Relaxed structures from a DFT study of Sc on Al's site at the antiphase boundary on (110) in AlAs (F-43m)

They can include metastable forms and reference structures, such as a clean host or a free molecule. Learned potentials proposed many of the starting structures, and made any amorphous part.

A guest at one site (Al107As108Sc), relaxed in r2SCAN:
216
Lattice="0 11.3577 0 -12.0466 0 0 0 0 36.3408" pbc="T T T"
Al -6.024 3.049 0.893
Al -10.039 3.056 0.9
Al -2.009 3.056 0.9
As -8.027 4.47 0.875
As -4.02 4.47 0.875
As 0 4.474 0.884
Al -10.04 8.74 0.895
Al -2.008 8.74 0.895
Al -6.024 8.754 0.888
As -8.036 10.163 0.882
As -4.012 10.163 0.882
As 0 10.161 0.865
Al -8.032 0.221 2.886
Al -4.015 0.221 2.886
Al 0 0.214 2.867
As -10.039 1.641 2.927
As -6.024 1.635 2.919
As -2.008 1.641 2.927
Al -8.012 5.911 2.857
Al -4.036 5.911 2.857
Al 0 5.902 2.878
As -10.027 7.303 2.901
As -6.024 7.345 2.905
As -2.02 7.303 2.901
As 0 10.066 4.789
Al -10.005 3.131 4.901
Al -6.024 3.078 4.922
Al -2.043 3.132 4.901
As -8.003 4.521 4.856
As -4.045 4.521 4.856
As 0 4.492 4.874
Al -10.018 8.723 4.915
Al -2.029 8.723 4.915
Al -6.024 8.763 4.929
As -8.035 10.165 4.882
As -4.012 10.165 4.882
Sc -0.001 0.24 6.873
As -6.024 1.541 6.89
As -9.878 1.681 6.9
As -2.17 1.681 6.9
As -10.032 7.21 6.898
As -6.024 7.229 6.897
As -2.015 7.21 6.898
Al -8.006 0.081 6.993
Al -4.041 0.081 6.993
Al -8.024 5.759 6.987
Al -4.024 5.759 6.987
Al 0 5.763 6.982
Al -8.013 4.189 8.987
Al -4.034 4.189 8.987
Al 0 4.189 8.975
Al -8.04 9.843 8.974
Al -4.008 9.843 8.974
Al -0.001 9.792 8.981
As -10.026 2.748 9.101
As -6.023 2.702 9.06
As -2.021 2.748 9.101
As -10.023 8.357 9.075
As -6.024 8.395 9.065
As -2.025 8.356 9.076
Al -10.043 1.167 11.035
Al -6.024 1.171 11.026
Al -2.004 1.166 11.035
Al -10.026 6.839 11.037
Al -2.022 6.838 11.037
Al -6.024 6.869 11.039
As -8.013 5.449 11.096
As -4.034 5.448 11.096
As 0 5.452 11.085
As -8.033 11.126 11.074
As -4.015 11.126 11.074
As 0 11.116 11.077
As -10.039 2.614 13.036
As -6.024 2.604 13.038
As -2.008 2.614 13.036
As -10.039 8.296 13.032
As -6.024 8.306 13.041
As -2.008 8.296 13.032
Al -8.025 4.025 13.077
Al -4.022 4.024 13.077
Al 0 4.03 13.071
Al -8.035 9.715 13.071
Al -4.012 9.715 13.071
Al 0 9.715 13.075
Al -10.041 1.196 15.056
Al -6.023 1.19 15.057
Al -2.006 1.196 15.056
As -8.031 5.456 15.069
As -4.016 5.456 15.069
As 0 5.457 15.066
Al -10.039 6.875 15.05
Al -6.023 6.875 15.053
Al -2.008 6.875 15.05
As -8.034 11.135 15.07
As -4.013 11.135 15.07
As 0 11.134 15.076
As -10.039 2.618 17.068
As -6.023 2.616 17.067
As -2.008 2.618 17.068
Al -8.031 4.037 17.068
Al -4.016 4.037 17.068
Al 0 4.038 17.067
As -10.039 8.293 17.067
As -6.023 8.295 17.067
As -2.008 8.293 17.067
Al -8.032 9.714 17.067
Al -4.014 9.714 17.067
Al 0 9.714 17.072
Al -10.039 1.197 19.081
Al -6.023 1.197 19.081
Al -2.008 1.197 19.081
As -8.031 5.458 19.067
As -4.016 5.458 19.067
As 0 5.458 19.066
Al -10.039 6.875 19.081
Al -6.023 6.876 19.081
Al -2.008 6.875 19.081
As -8.031 11.137 19.065
As -4.015 11.137 19.065
As 0 11.137 19.068
As -10.039 2.619 21.099
As -6.023 2.618 21.098
As -2.008 2.619 21.099
Al -8.031 4.035 21.063
Al -4.016 4.035 21.063
Al 0 4.035 21.063
As -10.039 8.298 21.098
As -6.023 8.298 21.099
As -2.008 8.298 21.098
Al -8.031 9.714 21.063
Al -4.015 9.714 21.063
Al 0 9.714 21.064
Al -10.039 1.177 23.102
Al -6.023 1.177 23.102
Al -2.008 1.177 23.102
As -8.031 5.452 23.053
As -4.016 5.452 23.053
As 0 5.452 23.053
Al -10.039 6.856 23.102
Al -6.023 6.856 23.102
Al -2.008 6.856 23.102
As -8.031 11.131 23.053
As -4.015 11.131 23.053
As 0 11.131 23.054
As -10.039 2.713 25.063
As -6.023 2.712 25.063
As -2.008 2.713 25.063
As -10.039 8.391 25.063
As -6.023 8.392 25.063
As -2.008 8.391 25.063
Al -8.031 4.172 25.155
Al -4.016 4.172 25.155
Al 0 4.172 25.155
Al -8.031 9.851 25.155
Al -4.015 9.851 25.155
Al 0 9.851 25.155
Al -8.031 0.082 27.134
Al -4.015 0.082 27.134
Al 0 0.083 27.133
Al -8.031 5.761 27.134
Al -4.016 5.761 27.134
Al 0 5.761 27.134
As -10.039 1.542 27.226
As -6.023 1.541 27.226
As -2.008 1.542 27.226
As -10.039 7.22 27.226
As -6.023 7.221 27.226
As -2.008 7.22 27.226
Al -10.039 3.077 29.187
Al -6.023 3.076 29.187
Al -2.008 3.077 29.187
As -8.031 4.481 29.235
As -4.016 4.481 29.236
As 0 4.481 29.236
Al -10.039 8.756 29.186
Al -6.023 8.757 29.187
Al -2.008 8.756 29.186
As -8.031 10.161 29.236
As -4.015 10.161 29.236
As 0 10.161 29.234
Al -8.032 0.219 31.227
Al -4.015 0.219 31.227
Al 0 0.22 31.223
As -10.039 1.636 31.192
As -6.024 1.635 31.191
As -2.008 1.636 31.192
Al -8.031 5.899 31.225
Al -4.016 5.899 31.225
Al 0 5.899 31.226
As -10.039 7.314 31.19
As -6.024 7.315 31.19
As -2.008 7.314 31.19
Al -10.039 3.06 33.208
Al -6.024 3.058 33.208
Al -2.008 3.06 33.208
As -8.03 4.477 33.222
As -4.017 4.477 33.222
As 0 4.477 33.224
Al -10.039 8.735 33.208
Al -6.024 8.736 33.208
Al -2.008 8.735 33.208
As -8.032 10.153 33.224
As -4.015 10.153 33.224
As 0 10.153 33.218
Al -8.034 0.22 35.221
Al -4.013 0.22 35.221
Al 0 0.221 35.211
As -10.04 1.642 35.222
As -6.024 1.635 35.219
As -2.007 1.642 35.222
Al -8.031 5.897 35.221
Al -4.017 5.897 35.221
Al 0 5.896 35.225
As -10.039 7.317 35.223
As -6.024 7.32 35.224
As -2.008 7.317 35.223

A guest at one site (Al107As108Sc), relaxed in r2SCAN:
216
Lattice="0 11.3577 0 -12.0466 0 0 0 0 36.3408" pbc="T T T"
Al -10.04 3.059 0.859
Al -6.024 3.061 0.899
Al -2.008 3.061 0.899
As -8.031 4.482 0.879
As -4.016 4.48 0.885
As -0.001 4.482 0.879
Al -10.04 8.74 0.89
Al -6.009 8.744 0.877
Al -2.024 8.744 0.877
As -8.022 10.143 0.862
As -0.011 10.143 0.862
As -4.016 10.175 0.872
As -10.04 1.59 2.821
Al -8.027 0.202 2.857
Al -4.016 0.223 2.884
Al -0.006 0.202 2.857
As -6.027 1.637 2.919
As -2.005 1.637 2.919
Al -8.013 5.934 2.859
Al -4.016 5.909 2.88
Al -0.02 5.934 2.859
As -10.04 7.326 2.914
As -6.01 7.346 2.904
As -2.023 7.347 2.904
Al -6.008 3.088 4.922
Al -2.026 3.088 4.922
As -4.017 4.492 4.874
As -7.944 4.562 4.862
As -0.09 4.562 4.863
Al -10.039 8.758 4.928
Al -6.028 8.763 4.931
Al -2.005 8.763 4.931
As -12.042 10.171 4.878
As -8.037 10.171 4.878
As -4.016 10.166 4.883
Sc -10.04 3.044 4.99
As -6.026 1.549 6.891
As -2.006 1.549 6.891
As -10.039 7.221 6.893
As -6.019 7.231 6.909
As -2.013 7.231 6.91
Al -7.998 0.042 7.014
Al -0.035 0.042 7.014
Al -4.017 0.089 6.986
Al -8.02 5.771 6.994
Al -4.016 5.76 6.985
Al -0.012 5.771 6.994
As -10.04 1.444 7.079
Al -12.044 4.168 8.976
Al -8.034 4.168 8.976
Al -4.016 4.171 8.969
Al -8.006 9.823 8.989
Al -0.027 9.823 8.989
Al -4.017 9.862 8.977
As -6.024 2.711 9.061
As -2.008 2.711 9.061
As -10.04 8.393 9.058
As -6.001 8.379 9.084
As -2.032 8.379 9.084
As -10.039 2.71 9.156
Al -6.026 1.179 11.029
Al -2.007 1.179 11.029
Al -6.015 6.845 11.039
Al -2.017 6.845 11.039
Al -10.04 6.859 11.025
Al -10.039 1.17 11.086
As -4.016 5.433 11.082
As -8.032 5.452 11.078
As -0.001 5.452 11.078
As -8.03 11.126 11.08
As -4.016 11.136 11.081
As -0.002 11.126 11.08
As -6.027 2.617 13.035
As -2.005 2.617 13.035
As -10.039 8.298 13.031
As -6.021 8.296 13.036
As -2.011 8.296 13.036
As -10.04 2.623 13.069
Al -8.031 4.038 13.073
Al -4.016 4.026 13.075
Al -0.001 4.038 13.073
Al -8.029 9.711 13.071
Al -4.016 9.716 13.07
Al -0.003 9.711 13.071
Al -10.039 1.196 15.074
Al -6.026 1.197 15.053
Al -2.007 1.197 15.053
As -8.031 5.462 15.069
As -4.016 5.457 15.068
As -0.001 5.462 15.069
Al -10.039 6.878 15.051
Al -6.022 6.877 15.055
Al -2.01 6.877 15.055
As -8.032 11.135 15.069
As -4.016 11.139 15.067
As -0.001 11.135 15.069
As -10.039 2.621 17.079
As -6.024 2.618 17.066
As -2.008 2.619 17.066
Al -8.031 4.04 17.067
Al -4.016 4.038 17.067
Al -0.001 4.04 17.067
As -10.039 8.297 17.066
As -6.023 8.298 17.068
As -2.01 8.298 17.068
Al -8.031 9.716 17.068
Al -4.016 9.719 17.067
Al -0.001 9.716 17.068
Al -10.039 1.199 19.087
Al -6.024 1.2 19.08
Al -2.008 1.2 19.08
As -8.031 5.461 19.065
As -4.016 5.46 19.065
As -0.001 5.461 19.065
Al -10.039 6.878 19.08
Al -6.023 6.878 19.081
Al -2.009 6.878 19.081
As -8.032 11.139 19.065
As -4.016 11.141 19.064
As -0.001 11.139 19.065
As -10.04 2.623 21.101
As -6.024 2.622 21.097
As -2.008 2.621 21.097
Al -8.031 4.038 21.062
Al -4.016 4.037 21.062
Al -0.001 4.038 21.062
As -10.04 8.3 21.097
As -6.023 8.3 21.097
As -2.009 8.3 21.097
Al -8.031 9.716 21.062
Al -4.016 9.717 21.061
Al -0.001 9.716 21.062
Al -10.039 1.179 23.101
Al -6.024 1.18 23.1
Al -2.008 1.18 23.1
As -8.031 5.455 23.051
As -4.016 5.454 23.051
As -0.001 5.455 23.051
Al -10.039 6.859 23.1
Al -6.023 6.859 23.1
Al -2.009 6.859 23.1
As -8.032 11.133 23.051
As -4.016 11.134 23.051
As -0.001 11.133 23.051
As -10.04 2.716 25.059
As -6.024 2.715 25.06
As -2.008 2.715 25.06
As -10.04 8.394 25.06
As -6.024 8.394 25.06
As -2.009 8.394 25.06
Al -8.032 4.174 25.152
Al -4.016 4.174 25.152
Al -0.001 4.174 25.152
Al -8.031 9.853 25.152
Al -4.016 9.854 25.152
Al -0.001 9.853 25.152
Al -8.032 0.085 27.13
Al -4.016 0.086 27.131
Al -0.001 0.085 27.13
Al -8.031 5.764 27.131
Al -4.016 5.763 27.131
Al -0.001 5.764 27.131
As -10.039 1.545 27.221
As -6.024 1.544 27.223
As -2.008 1.544 27.223
As -10.039 7.223 27.223
As -6.023 7.223 27.223
As -2.009 7.223 27.223
Al -10.039 3.081 29.178
Al -6.024 3.08 29.184
Al -2.008 3.08 29.184
As -8.031 4.485 29.232
As -4.016 4.483 29.233
As -0.001 4.485 29.232
Al -10.039 8.758 29.183
Al -6.023 8.758 29.182
Al -2.009 8.758 29.182
As -8.031 10.162 29.231
As -4.016 10.164 29.232
As -0.001 10.162 29.231
Al -8.032 0.22 31.22
Al -4.016 0.222 31.223
Al -0.001 0.22 31.22
As -10.04 1.636 31.175
As -6.025 1.637 31.187
As -2.008 1.637 31.187
Al -8.031 5.903 31.221
Al -4.016 5.9 31.223
Al -0.001 5.903 31.221
As -10.04 7.318 31.187
As -6.023 7.318 31.185
As -2.01 7.318 31.185
Al -10.04 3.062 33.186
Al -6.026 3.061 33.203
Al -2.006 3.06 33.203
As -8.032 4.48 33.216
As -4.016 4.474 33.218
As 0 4.48 33.216
Al -10.04 8.738 33.206
Al -6.022 8.739 33.203
Al -2.01 8.739 33.203
As -8.031 10.155 33.218
As -4.016 10.159 33.221
As -0.001 10.155 33.218
Al -8.031 0.222 35.214
Al -4.016 0.232 35.215
Al -0.001 0.222 35.214
As -10.04 1.643 35.191
As -6.026 1.647 35.22
As -2.006 1.646 35.22
Al -8.03 5.898 35.218
Al -4.016 5.891 35.217
Al -0.002 5.898 35.218
As -10.04 7.316 35.219
As -6.019 7.314 35.213
As -2.013 7.314 35.213

A guest at one site (Al107As108Sc), relaxed in r2SCAN:
216
Lattice="0 11.3577 0 -12.0466 0 0 0 0 36.3408" pbc="T T T"
As 0 10.075 0.789
Al -10.019 3.085 0.886
Al -6.023 3.056 0.9
Al -2.028 3.085 0.886
As -8.015 4.496 0.873
As -4.032 4.496 0.873
As 0 4.479 0.885
Al -10.025 8.706 0.877
Al -6.023 8.743 0.897
Al -2.022 8.706 0.877
As -8.036 10.155 0.887
As -4.011 10.155 0.887
Al -8.014 0.224 2.888
Al -4.034 0.224 2.888
Sc 0 0.219 2.909
As -6.024 1.64 2.926
As -9.936 1.725 2.928
As -2.111 1.725 2.928
Al -8.026 5.904 2.884
Al -4.021 5.904 2.884
Al 0 5.898 2.887
As -10.037 7.313 2.92
As -6.023 7.328 2.921
As -2.01 7.313 2.92
Al -10.012 3.115 4.947
Al -6.023 3.081 4.935
Al -2.036 3.115 4.947
As -8.01 4.515 4.898
As -4.037 4.515 4.898
As 0 4.487 4.884
Al -6.023 8.763 4.932
As -8.036 10.161 4.882
As -4.01 10.161 4.882
Al -10.017 8.714 4.958
Al -2.03 8.714 4.958
As 0 10.058 5
As -6.024 1.541 6.896
As -10.037 1.551 6.893
As -2.01 1.551 6.893
As -10.022 7.193 6.92
As -6.023 7.243 6.91
As -2.025 7.193 6.92
Al -8.034 0.083 6.986
Al -4.013 0.083 6.986
Al 0 0.095 7.025
Al -8.005 5.761 7.012
Al -4.042 5.761 7.012
Al 0 5.755 6.992
Al -8.021 4.163 8.98
Al -4.025 4.163 8.98
Al 0 4.17 8.973
Al -8.034 9.859 8.974
Al -4.013 9.859 8.974
Al 0 9.861 8.995
As -10.037 2.713 9.064
As -6.023 2.696 9.07
As -2.01 2.712 9.064
As -10.039 8.396 9.066
As -6.024 8.407 9.074
As -2.008 8.395 9.066
Al -10.039 1.181 11.029
Al -6.023 1.171 11.033
Al -2.008 1.181 11.03
Al -10.04 6.861 11.028
Al -6.023 6.862 11.028
Al -2.007 6.86 11.028
As -8.031 5.456 11.075
As -4.016 5.455 11.075
As 0 5.455 11.073
As -8.035 11.131 11.079
As -4.012 11.131 11.079
As 0 11.134 11.094
As -10.039 2.625 13.031
As -6.023 2.622 13.03
As -2.008 2.625 13.031
As -10.039 8.299 13.034
As -6.023 8.301 13.033
As -2.007 8.299 13.034
Al -8.031 4.04 13.067
Al -4.016 4.04 13.067
Al 0 4.041 13.066
Al -8.033 9.715 13.069
Al -4.014 9.715 13.069
Al 0 9.715 13.079
Al -10.039 1.202 15.049
Al -6.023 1.202 15.049
Al -2.008 1.202 15.049
As -8.03 5.462 15.065
As -4.016 5.462 15.065
As 0 5.462 15.065
Al -10.039 6.879 15.051
Al -6.023 6.88 15.051
Al -2.008 6.879 15.051
As -8.031 11.142 15.064
As -4.015 11.142 15.064
As 0 11.143 15.07
As -10.039 2.621 17.063
As -6.023 2.62 17.063
As -2.008 2.621 17.063
Al -8.031 4.041 17.064
Al -4.016 4.041 17.064
Al 0 4.041 17.063
As -10.039 8.3 17.064
As -6.023 8.301 17.064
As -2.008 8.3 17.064
Al -8.031 9.72 17.063
Al -4.015 9.721 17.063
Al 0 9.72 17.066
Al -10.039 1.201 19.077
Al -6.023 1.201 19.077
Al -2.008 1.201 19.077
As -8.031 5.462 19.062
As -4.016 5.462 19.062
As 0 5.462 19.062
Al -10.039 6.88 19.077
Al -6.023 6.88 19.077
Al -2.008 6.88 19.077
As -8.031 11.141 19.062
As -4.015 11.141 19.062
As 0 11.142 19.063
As -10.039 2.622 21.094
As -6.023 2.622 21.094
As -2.008 2.622 21.094
Al -8.031 4.038 21.058
Al -4.016 4.038 21.058
Al 0 4.039 21.058
As -10.039 8.301 21.095
As -6.023 8.301 21.095
As -2.008 8.301 21.094
Al -8.031 9.717 21.059
Al -4.015 9.717 21.059
Al 0 9.717 21.059
As -8.031 5.454 23.049
As -4.016 5.454 23.049
As 0 5.454 23.049
As -8.031 11.133 23.049
As -4.015 11.133 23.049
As 0 11.133 23.047
Al -10.039 1.18 23.097
Al -6.023 1.179 23.098
Al -2.008 1.18 23.097
Al -10.039 6.858 23.098
Al -6.023 6.859 23.098
Al -2.008 6.858 23.098
As -10.038 2.714 25.058
As -6.023 2.713 25.059
As -2.008 2.714 25.058
Al -8.03 4.173 25.15
Al -4.016 4.173 25.15
As -10.039 8.393 25.058
As -6.023 8.393 25.058
As -2.008 8.393 25.058
Al 0 9.852 25.147
Al 0 4.173 25.15
Al -8.031 9.852 25.151
Al -4.015 9.852 25.151
Al -8.032 0.083 27.131
Al -4.015 0.083 27.131
Al 0 0.084 27.124
Al -8.03 5.762 27.129
Al -4.016 5.762 27.129
Al 0 5.761 27.13
As -10.039 1.543 27.222
As -6.023 1.541 27.222
As -2.008 1.543 27.222
As -10.038 7.22 27.22
As -6.023 7.221 27.221
As -2.008 7.22 27.22
Al -10.038 3.078 29.183
Al -6.023 3.076 29.183
Al -2.008 3.078 29.183
As -8.03 4.481 29.23
As -4.017 4.482 29.23
As 0 4.482 29.232
Al -10.039 8.753 29.181
Al -6.023 8.755 29.183
Al -2.008 8.753 29.181
As -8.032 10.158 29.232
As -4.015 10.158 29.232
As 0 10.158 29.222
Al -8.033 0.218 31.222
Al -4.013 0.218 31.222
Al 0 0.219 31.207
As -10.039 1.636 31.185
As -6.023 1.629 31.184
As -2.007 1.636 31.185
Al -8.03 5.896 31.222
Al -4.017 5.896 31.222
Al 0 5.896 31.225
As -10.038 7.312 31.186
As -6.023 7.315 31.188
As -2.008 7.312 31.186
Al -6.023 3.046 33.203
Al -10.038 3.053 33.207
Al -2.008 3.053 33.207
As -8.026 4.466 33.215
As -4.02 4.466 33.215
As 0 4.47 33.221
Al -10.038 8.735 33.202
Al -6.023 8.744 33.201
Al -2.009 8.735 33.202
As -8.034 10.157 33.222
As -4.013 10.157 33.222
As 0 10.153 33.197
Al -8.033 0.217 35.226
Al -4.014 0.217 35.226
Al 0 0.209 35.196
As -10.04 1.638 35.227
As -6.023 1.635 35.226
As -2.006 1.638 35.227
Al -8.015 5.896 35.205
Al -4.032 5.895 35.205
Al 0 5.892 35.22
As -10.027 7.297 35.204
As -6.023 7.331 35.215
As -2.02 7.297 35.204

A guest at one site (Al107As108Sc), relaxed in r2SCAN:
216
Lattice="0 11.3577 0 -12.0466 0 0 0 0 36.3408" pbc="T T T"
Sc -10.039 3.028 0.921
Al -6.008 3.062 0.905
Al -2.023 3.062 0.905
As -4.016 4.478 0.889
As -7.942 4.556 0.887
As -0.09 4.556 0.887
Al -10.039 8.739 0.904
Al -6.022 8.743 0.904
Al -2.01 8.743 0.904
As -8.032 10.16 0.891
As -4.016 10.164 0.89
As 0.001 10.16 0.891
Al -8.015 0.187 2.923
Al -4.016 0.224 2.894
Al -0.017 0.187 2.923
As -6.028 1.637 2.928
As -2.004 1.637 2.928
Al -8.011 5.928 2.905
Al -4.016 5.9 2.891
Al -0.02 5.928 2.905
As -10.039 7.321 2.928
As -6.007 7.338 2.938
As -2.024 7.338 2.938
As -10.039 1.55 3.072
Al -6.024 3.079 4.935
Al -2.007 3.079 4.935
As -8.03 4.488 4.885
As -4.016 4.483 4.884
As -0.001 4.488 4.885
Al -10.039 8.75 4.941
As -8.016 10.135 4.912
As -0.015 10.135 4.912
As -4.016 10.175 4.895
Al -10.039 3.083 4.983
Al -6.005 8.751 4.956
Al -2.026 8.751 4.956
As -6.024 1.547 6.901
As -2.007 1.547 6.901
As -10.039 1.551 6.93
As -10.039 7.216 6.903
As -6.018 7.212 6.91
As -2.014 7.212 6.91
Al -8.03 0.086 6.997
Al -4.016 0.091 6.997
Al -0.001 0.086 6.997
Al -4.016 5.748 6.997
Al -8.03 5.758 6.994
Al -0.001 5.758 6.994
Al -12.045 4.172 8.979
Al -8.033 4.172 8.979
Al -4.016 4.166 8.978
Al -8.031 9.853 8.975
Al -4.016 9.854 8.974
Al 0 9.853 8.975
As -10.039 2.714 9.091
As -6.026 2.712 9.068
As -2.005 2.712 9.068
As -10.039 8.393 9.064
As -6.022 8.393 9.067
As -2.009 8.393 9.067
Al -10.039 1.176 11.041
Al -6.025 1.177 11.029
Al -2.007 1.177 11.028
Al -10.039 6.86 11.028
Al -6.023 6.86 11.029
Al -2.009 6.86 11.029
As -8.031 5.457 11.077
As -4.016 5.454 11.075
As -0.001 5.457 11.077
As -8.031 11.13 11.079
As -4.016 11.132 11.077
As 0 11.13 11.079
As -10.039 2.623 13.038
As -6.024 2.622 13.03
As -2.008 2.622 13.03
As -10.039 8.3 13.032
As -6.023 8.301 13.033
As -2.009 8.301 13.033
Al -8.031 4.039 13.067
Al -4.016 4.038 13.066
Al -0.001 4.039 13.067
Al -8.031 9.715 13.07
Al -4.016 9.718 13.068
Al -0.001 9.716 13.07
Al -6.024 1.202 15.048
Al -2.008 1.202 15.048
Al -10.039 6.879 15.049
Al -6.023 6.879 15.05
Al -2.009 6.879 15.05
Al -10.039 1.201 15.053
As -8.031 5.462 15.064
As -4.016 5.461 15.064
As -0.001 5.462 15.064
As -8.031 11.141 15.065
As -4.016 11.142 15.064
As -0.001 11.141 15.065
As -10.039 2.622 17.064
As -6.024 2.621 17.062
As -2.008 2.621 17.062
Al -8.031 4.041 17.063
Al -4.016 4.041 17.062
Al -0.001 4.041 17.063
As -10.039 8.3 17.062
As -6.023 8.3 17.062
As -2.009 8.3 17.062
Al -8.031 9.72 17.063
Al -4.016 9.721 17.062
Al -0.001 9.72 17.062
Al -10.039 1.201 19.076
Al -6.024 1.201 19.076
Al -2.008 1.201 19.076
As -8.031 5.463 19.06
As -4.016 5.462 19.06
As -0.001 5.463 19.06
Al -10.039 6.88 19.076
Al -6.023 6.88 19.076
Al -2.009 6.88 19.076
As -8.032 11.141 19.06
As -4.016 11.142 19.06
As -0.001 11.141 19.06
As -10.039 2.623 21.091
As -6.024 2.623 21.093
As -2.008 2.623 21.093
Al -8.031 4.039 21.057
Al -4.016 4.039 21.057
Al -0.001 4.039 21.056
As -10.039 8.302 21.093
As -6.023 8.302 21.093
As -2.009 8.302 21.093
Al -8.031 9.717 21.057
Al -4.016 9.718 21.057
Al -0.001 9.717 21.057
As -8.031 5.455 23.047
As -4.016 5.454 23.047
As -0.001 5.455 23.047
As -8.032 11.134 23.047
As -4.016 11.134 23.047
As -0.001 11.134 23.047
Al -10.039 1.18 23.092
Al -6.024 1.181 23.096
Al -2.008 1.181 23.096
Al -10.039 6.859 23.096
Al -6.023 6.859 23.095
Al -2.009 6.859 23.095
As -10.039 2.716 25.049
As -6.024 2.715 25.057
As -2.008 2.715 25.057
Al -8.032 4.175 25.148
Al -4.016 4.174 25.149
Al 0 4.175 25.148
As -10.039 8.394 25.056
As -6.023 8.394 25.055
As -2.009 8.394 25.055
Al -8.031 9.852 25.147
Al -4.016 9.853 25.148
Al -0.001 9.852 25.147
Al -8.032 0.083 27.126
Al -4.016 0.084 27.128
Al -0.001 0.083 27.126
Al -8.031 5.765 27.127
Al -4.016 5.762 27.128
Al -0.001 5.765 27.127
As -10.039 1.543 27.209
As -6.025 1.542 27.22
As -2.008 1.542 27.22
As -10.039 7.223 27.22
As -6.023 7.223 27.219
As -2.009 7.223 27.218
Al -10.039 3.081 29.162
Al -6.026 3.077 29.18
Al -2.006 3.077 29.18
As -8.032 4.484 29.227
As -4.016 4.477 29.227
As -0.001 4.484 29.227
Al -10.039 8.756 29.183
Al -6.022 8.756 29.18
Al -2.01 8.756 29.18
As -8.031 10.16 29.228
As -4.016 10.164 29.232
As -0.002 10.16 29.228
Al -8.03 0.22 31.218
Al -4.016 0.229 31.218
Al -0.002 0.22 31.218
As -10.039 1.635 31.154
As -6.026 1.641 31.188
As -2.006 1.641 31.188
Al -8.03 5.897 31.221
Al -4.016 5.888 31.219
Al -0.002 5.897 31.221
As -10.039 7.312 31.185
As -6.018 7.308 31.179
As -2.014 7.308 31.179
Al -10.039 3.054 33.165
Al -6.025 3.058 33.21
Al -2.007 3.058 33.21
As -8.032 4.479 33.224
As -4.016 4.475 33.226
As 0 4.478 33.223
Al -10.039 8.733 33.203
Al -6.008 8.736 33.189
Al -2.024 8.736 33.189
As -8.019 10.135 33.203
As -0.013 10.135 33.203
As -4.016 10.17 33.215
As -10.039 1.564 35.108
Al -8.018 0.189 35.201
Al -4.016 0.223 35.225
Al -0.014 0.189 35.201
As -6.028 1.639 35.227
As -2.004 1.639 35.227
Al -8.012 5.926 35.209
Al -4.016 5.899 35.225
Al -0.02 5.926 35.209
As -10.039 7.323 35.225
As -6.008 7.34 35.214
As -2.023 7.34 35.214
